Relaxed structures from a DFT study of these cases:
- pseudomorphic Ag on Rh(100)
- Ag (Fm-3m)

They can include metastable forms and reference structures, such as a clean host or a free molecule. Learned potentials proposed many of the starting structures, and made any amorphous part.

A clean slab (Rh9), relaxed in r2SCAN+rVV10 with the first 2 atoms held:
9
Lattice="2.6787 0 0 0 2.6787 0 0 0 37.2" pbc="T T F"
Rh 0 0 2
Rh 1.339 1.339 3.894
Rh 0 0 5.779
Rh 1.339 1.339 7.689
Rh 0 0 9.574
Rh 1.339 1.339 11.46
Rh 0 0 13.365
Rh 1.339 1.339 15.265
Rh 0 0 17.082

Whole layers (AgRh9), relaxed in r2SCAN+rVV10 with the first 2 atoms held:
10
Lattice="2.6787 0 0 0 2.6787 0 0 0 37.2" pbc="T T F"
Rh 0 0 2
Rh 1.339 1.339 3.894
Rh 0 0 5.781
Rh 1.339 1.339 7.69
Rh 0 0 9.577
Rh 1.339 1.339 11.465
Rh 0 0 13.37
Rh 1.339 1.339 15.275
Rh 0 0 17.109
Ag 1.339 1.339 19.233

A clean slab (Rh9), relaxed in PBEsol with the first 2 atoms held:
9
Lattice="2.673 0 0 0 2.673 0 0 0 37.1215" pbc="T T F"
Rh 0 0 1.996
Rh 1.337 1.337 3.886
Rh 0 0 5.767
Rh 1.337 1.337 7.671
Rh 0 0 9.553
Rh 1.337 1.337 11.436
Rh 0 0 13.336
Rh 1.337 1.337 15.232
Rh 0 0 17.041

Whole layers (AgRh9), relaxed in PBEsol with the first 2 atoms held:
10
Lattice="2.673 0 0 0 2.673 0 0 0 37.1215" pbc="T T F"
Rh 0 0 1.996
Rh 1.337 1.337 3.886
Rh 0 0 5.766
Rh 1.337 1.337 7.669
Rh 0 0 9.551
Rh 1.337 1.337 11.434
Rh 0 0 13.333
Rh 1.337 1.337 15.233
Rh 0 0 17.063
Ag 1.337 1.337 19.164

A clean slab (Rh9), relaxed in rev-vdW-DF2 with the first 2 atoms held:
9
Lattice="2.6953 0 0 0 2.6953 0 0 0 37.4306" pbc="T T F"
Rh 0 0 2.012
Rh 1.348 1.348 3.918
Rh 0 0 5.814
Rh 1.348 1.348 7.735
Rh 0 0 9.633
Rh 1.348 1.348 11.53
Rh 0 0 13.447
Rh 1.348 1.348 15.357
Rh 0 0 17.186

Whole layers (AgRh9), relaxed in rev-vdW-DF2 with the first 2 atoms held:
10
Lattice="2.6953 0 0 0 2.6953 0 0 0 37.4306" pbc="T T F"
Rh 0 0 2.012
Rh 1.348 1.348 3.918
Rh 0 0 5.816
Rh 1.348 1.348 7.736
Rh 0 0 9.635
Rh 1.348 1.348 11.536
Rh 0 0 13.452
Rh 1.348 1.348 15.367
Rh 0 0 17.213
Ag 1.348 1.348 19.35

A clean slab (Rh9), relaxed in RPBE with the first 2 atoms held:
9
Lattice="2.725 0 0 0 2.725 0 0 0 37.8443" pbc="T T F"
Rh 0 0 2.035
Rh 1.363 1.363 3.961
Rh 0 0 5.877
Rh 1.363 1.363 7.819
Rh 0 0 9.738
Rh 1.363 1.363 11.657
Rh 0 0 13.595
Rh 1.363 1.363 15.526
Rh 0 0 17.372

Whole layers (AgRh9), relaxed in RPBE with the first 2 atoms held:
10
Lattice="2.725 0 0 0 2.725 0 0 0 37.8443" pbc="T T F"
Rh 0 0 2.035
Rh 1.363 1.363 3.961
Rh 0 0 5.877
Rh 1.363 1.363 7.819
Rh 0 0 9.738
Rh 1.363 1.363 11.658
Rh 0 0 13.595
Rh 1.363 1.363 15.533
Rh 0 0 17.395
Ag 1.363 1.363 19.58

Whole layers (Ag2Rh9), relaxed in r2SCAN+rVV10 with the first 2 atoms held:
11
Lattice="2.6787 0 0 0 2.6787 0 0 0 37.2" pbc="T T F"
Rh 0 0 2
Rh 1.339 1.339 3.894
Rh 0 0 5.779
Rh 1.339 1.339 7.687
Rh 2.678 2.678 9.572
Rh 1.339 1.339 11.459
Rh 2.678 2.678 13.363
Rh 1.339 1.339 15.269
Rh 2.678 2.678 17.099
Ag 1.339 1.339 19.247
Ag 2.678 2.678 21.461

Whole layers (Ag2Rh9), relaxed in PBEsol with the first 2 atoms held:
11
Lattice="2.673 0 0 0 2.673 0 0 0 37.1215" pbc="T T F"
Rh 0 0 1.996
Rh 1.337 1.337 3.886
Rh 2.673 2.673 5.767
Rh 1.336 1.336 7.67
Rh 2.672 2.672 9.552
Rh 1.335 1.335 11.436
Rh 2.671 2.671 13.335
Rh 1.334 1.334 15.236
Rh 2.671 2.671 17.062
Ag 1.334 1.334 19.193
Ag 2.67 2.67 21.374

Whole layers (Ag2Rh9), relaxed in rev-vdW-DF2 with the first 2 atoms held:
11
Lattice="2.6953 0 0 0 2.6953 0 0 0 37.4306" pbc="T T F"
Rh 0 0 2.012
Rh 1.348 1.348 3.918
Rh 0 0 5.815
Rh 1.348 1.348 7.735
Rh 0 0 9.634
Rh 1.348 1.348 11.533
Rh 0 0 13.448
Rh 1.348 1.348 15.365
Rh 0 0 17.209
Ag 1.348 1.348 19.368
Ag 0 0 21.597

Whole layers (Ag2Rh9), relaxed in RPBE with the first 2 atoms held:
11
Lattice="2.725 0 0 0 2.725 0 0 0 37.8443" pbc="T T F"
Rh 0 0 2.035
Rh 1.363 1.363 3.961
Rh 0 0 5.877
Rh 1.363 1.363 7.819
Rh 0 0 9.738
Rh 1.363 1.363 11.658
Rh 0.001 0.001 13.594
Rh 1.363 1.363 15.534
Rh 0.001 0.001 17.394
Ag 1.363 1.363 19.603
Ag 0.001 0.001 21.915

Whole layers (Ag3Rh9), relaxed in r2SCAN+rVV10 with the first 2 atoms held:
12
Lattice="2.6787 0 0 0 2.6787 0 0 0 37.2" pbc="T T F"
Rh 0 0 2
Rh 1.339 1.339 3.894
Rh 0.001 0.001 5.779
Rh 1.342 1.342 7.688
Rh 0.003 0.003 9.574
Rh 1.344 1.344 11.461
Rh 0.006 0.006 13.367
Rh 1.346 1.346 15.272
Rh 0.008 0.008 17.106
Ag 1.35 1.35 19.25
Ag 0.015 0.015 21.482
Ag 1.356 1.356 23.702

Whole layers (Ag3Rh9), relaxed in PBEsol with the first 2 atoms held:
12
Lattice="2.673 0 0 0 2.673 0 0 0 37.1215" pbc="T T F"
Rh 0 0 1.996
Rh 1.337 1.337 3.886
Rh 2.672 2.672 5.766
Rh 1.335 1.335 7.669
Rh 2.671 2.671 9.552
Rh 1.334 1.334 11.435
Rh 2.67 2.67 13.334
Rh 1.333 1.333 15.235
Rh 2.669 2.669 17.064
Ag 1.331 1.331 19.189
Ag 2.666 2.666 21.395
Ag 1.329 1.329 23.578

Whole layers (Ag3Rh9), relaxed in rev-vdW-DF2 with the first 2 atoms held:
12
Lattice="2.6953 0 0 0 2.6953 0 0 0 37.4306" pbc="T T F"
Rh 0 0 2.012
Rh 1.348 1.348 3.918
Rh 2.694 2.694 5.814
Rh 1.345 1.345 7.733
Rh 2.691 2.691 9.631
Rh 1.342 1.342 11.531
Rh 2.689 2.689 13.445
Rh 1.341 1.341 15.361
Rh 2.688 2.688 17.207
Ag 1.338 1.338 19.361
Ag 2.683 2.683 21.608
Ag 1.335 1.335 23.845

Whole layers (Ag3Rh9), relaxed in RPBE with the first 2 atoms held:
12
Lattice="2.725 0 0 0 2.725 0 0 0 37.8443" pbc="T T F"
Rh 0 0 2.035
Rh 1.363 1.363 3.961
Rh 0 0 5.878
Rh 1.362 1.362 7.819
Rh 0 0 9.739
Rh 1.363 1.363 11.659
Rh 0 0 13.596
Rh 1.363 1.363 15.535
Rh 0.001 0.001 17.397
Ag 1.365 1.365 19.606
Ag 0.005 0.005 21.934
Ag 1.369 1.369 24.253

Whole layers (AgRh9, net moment 1.7 μB), relaxed in r2SCAN+rVV10 with the first 2 atoms held:
10
Lattice="2.6787 0 0 0 2.6787 0 0 0 37.2" pbc="T T F"
Rh 0 0 2
Rh 1.339 1.339 3.894
Rh 0 0 5.781
Rh 1.339 1.339 7.685
Rh 0 0 9.573
Rh 1.339 1.339 11.47
Rh 0 0 13.376
Rh 1.339 1.339 15.209
Ag 0 0 17.362
Rh 1.339 1.339 19.486

Whole layers (AgRh9, net moment 0.8 μB), relaxed in PBEsol with the first 2 atoms held:
10
Lattice="2.673 0 0 0 2.673 0 0 0 37.1215" pbc="T T F"
Rh 0 0 1.996
Rh 1.337 1.337 3.886
Rh 0 0 5.768
Rh 1.337 1.337 7.667
Rh 0 0 9.553
Rh 1.337 1.337 11.445
Rh 0 0 13.347
Rh 1.337 1.337 15.177
Ag 0 0 17.307
Rh 1.337 1.337 19.387

Whole layers (AgRh9, net moment 0.9 μB), relaxed in rev-vdW-DF2 with the first 2 atoms held:
10
Lattice="2.6953 0 0 0 2.6953 0 0 0 37.4306" pbc="T T F"
Rh 0 0 2.012
Rh 1.348 1.348 3.918
Rh 0 0 5.816
Rh 1.348 1.348 7.73
Rh 0 0 9.632
Rh 1.348 1.348 11.54
Rh 0 0 13.457
Rh 1.348 1.348 15.303
Ag 0 0 17.463
Rh 1.348 1.348 19.582

Whole layers (AgRh9, net moment 1.1 μB), relaxed in RPBE with the first 2 atoms held:
10
Lattice="2.725 0 0 0 2.725 0 0 0 37.8443" pbc="T T F"
Rh 0 0 2.035
Rh 1.363 1.363 3.961
Rh 0 0 5.878
Rh 1.363 1.363 7.815
Rh 0 0 9.737
Rh 1.363 1.363 11.666
Rh 0 0 13.605
Rh 1.363 1.363 15.467
Ag 0 0 17.686
Rh 1.363 1.363 19.86
